Relaxed structures: Pnnm CuSe2(101) on Pnma YCuS2(100)

2 cells of CuSe2(101) on 3 of YCuS2(100), with [10-1] along [001]; the film is strained by −0.3% and −4.9% in the plane and +4.1% along its normal. The learned potential PET-MAD placed the film on the substrate, for up to three pairs of terminations. DFT then relaxed up to 6 Å on each side of the interface, with the rest of the substrate held and the rest of the film rigid, and the same atoms of each slab alone.

The interface (34 Cu, 36 S, 32 Se and 18 Y atoms), relaxed in r2SCAN+rVV10:
120
Lattice="0 6.2292 0 -11.7902 0 0 0 0 44.8" pbc="T T F"
S -8.839 4.713 6.568
S -4.909 4.713 6.568
S -0.979 4.713 6.568
Y -10.805 6.043 7.624
Y -6.875 6.043 7.624
Y -2.945 6.043 7.624
Cu -8.83 3.857 8.673
Cu -4.9 3.857 8.673
Cu -0.97 3.857 8.673
S -8.843 1.51 8.776
S -4.913 1.51 8.776
S -0.983 1.51 8.776
Cu -10.807 2.311 9.9
Cu -6.877 2.311 9.9
Cu -2.947 2.311 9.9
S -10.805 4.642 9.885
S -6.875 4.642 9.885
S -2.945 4.642 9.885
Y -8.842 6.207 11.109
Y -4.912 6.207 11.109
Y -0.982 6.207 11.109
S -10.808 1.491 12.041
S -6.878 1.491 12.041
S -2.948 1.491 12.041
S -8.843 4.606 13.272
S -4.913 4.606 13.272
S -0.983 4.606 13.272
Y -10.808 3.086 14.213
Y -6.878 3.086 14.213
Y -2.948 3.086 14.213
Cu -8.843 5.463 15.388
Cu -4.913 5.463 15.388
Cu -0.983 5.463 15.388
S -8.843 1.57 15.492
S -4.913 1.57 15.492
S -0.983 1.57 15.492
S -10.808 4.659 16.52
S -6.878 4.659 16.52
S -2.948 4.659 16.52
Cu -10.808 0.766 16.624
Cu -6.878 0.766 16.624
Cu -2.948 0.766 16.624
Y -8.843 3.143 17.799
Y -4.913 3.143 17.799
Y -0.983 3.143 17.799
S -10.808 1.623 18.74
S -6.878 1.623 18.74
S -2.948 1.623 18.74
S -8.843 4.738 19.971
S -4.913 4.738 19.971
S -0.983 4.738 19.971
Y -10.812 0.023 20.912
Y -6.877 0.018 20.906
Y -2.946 0.031 20.896
S -8.85 1.585 22.118
S -4.916 1.565 22.11
S -0.982 1.605 22.124
Cu -8.87 3.934 22.117
Cu -4.924 3.925 22.104
Cu -0.952 3.95 22.113
Cu -2.973 2.453 23.113
Cu -6.873 2.383 23.152
S -2.916 4.78 23.23
Cu -10.807 2.384 23.251
S -10.827 4.74 23.289
S -6.868 4.718 23.264
Y -8.847 0.12 24.451
Y -4.856 0.088 24.491
Y -1.024 0.24 24.506
S -6.835 1.589 25.261
S -3.045 1.798 25.261
S -10.771 1.588 25.371
Se -3.847 4.696 27.165
Se -8.142 6.117 27.449
Se -1.942 6.146 27.432
Se -6.55 3.113 27.807
Se -0.682 3.09 27.814
Cu -2.89 2.264 28.109
Cu -5.858 5.442 28.326
Cu -8.728 2.15 28.424
Cu -11.784 5.293 28.502
Se -9.502 4.596 28.73
Se -5.093 1.586 28.786
Se -11.068 1.494 28.859
Se -2.227 2.177 30.701
Se -6.506 5.279 30.701
Se -8.072 2.137 30.842
Se -0.673 5.271 30.883
Cu -8.817 4.538 31.216
Cu -11.725 1.421 31.327
Cu -5.792 1.393 31.333
Cu -2.84 4.439 31.525
Se -5.113 3.765 31.831
Se -3.555 0.644 31.892
Se -11.024 3.76 31.948
Se -9.466 0.634 31.973
Se -6.519 1.247 33.915
Se -0.624 1.247 33.915
Se -8.048 4.361 33.915
Se -2.153 4.361 33.915
Cu -8.735 0.494 34.529
Cu -2.84 0.494 34.529
Cu -11.732 3.605 34.532
Cu -5.837 3.605 34.532
Se -9.471 2.856 35.008
Se -3.576 2.856 35.008
Se -10.993 5.971 35.008
Se -5.098 5.971 35.008
Se -8.037 0.374 37.162
Se -2.142 0.374 37.162
Se -6.533 3.488 37.163
Se -0.638 3.488 37.163
Cu -8.861 2.791 37.425
Cu -2.966 2.791 37.425
Cu -11.608 5.899 37.428
Cu -5.713 5.899 37.428
Se -10.987 1.964 38.242
Se -5.092 1.964 38.242
Se -9.478 5.079 38.241
Se -3.583 5.079 38.241

The strained slab of Pnnm CuSe2(101) alone (16 Cu and 32 Se atoms), relaxed in r2SCAN+rVV10:
48
Lattice="0 6.2292 0 -11.7902 0 0 0 0 24" pbc="T T F"
Se -6.526 3.066 6.703
Se -0.632 3.066 6.703
Se -8.037 6.18 6.702
Se -2.142 6.18 6.703
Cu -8.644 2.226 7.513
Cu -2.749 2.226 7.514
Cu -5.92 5.34 7.515
Cu -0.025 5.341 7.514
Se -10.984 1.538 7.788
Se -5.089 1.538 7.789
Se -9.475 4.653 7.789
Se -3.579 4.653 7.789
Se -8.043 2.169 9.929
Se -2.148 2.167 9.93
Se -6.517 5.282 9.931
Se -0.622 5.282 9.931
Cu -11.647 1.411 10.344
Cu -5.751 1.411 10.343
Cu -8.809 4.526 10.342
Cu -2.913 4.524 10.345
Se -9.445 0.639 11.012
Se -3.55 0.638 11.013
Se -11.01 3.754 11.013
Se -5.115 3.753 11.013
Se -6.516 1.246 12.991
Se -0.621 1.246 12.991
Se -8.044 4.36 12.991
Se -2.149 4.36 12.991
Cu -8.731 0.493 13.605
Cu -2.836 0.493 13.605
Cu -11.729 3.604 13.608
Cu -5.833 3.604 13.608
Se -9.467 2.855 14.084
Se -3.572 2.855 14.084
Se -10.99 5.97 14.084
Se -5.095 5.97 14.084
Se -8.033 0.373 16.238
Se -2.138 0.373 16.238
Se -6.529 3.487 16.239
Se -0.634 3.487 16.239
Cu -8.857 2.79 16.501
Cu -2.962 2.79 16.501
Cu -11.605 5.898 16.504
Cu -5.71 5.898 16.504
Se -10.984 1.963 17.318
Se -5.089 1.963 17.318
Se -9.474 5.079 17.317
Se -3.579 5.079 17.317
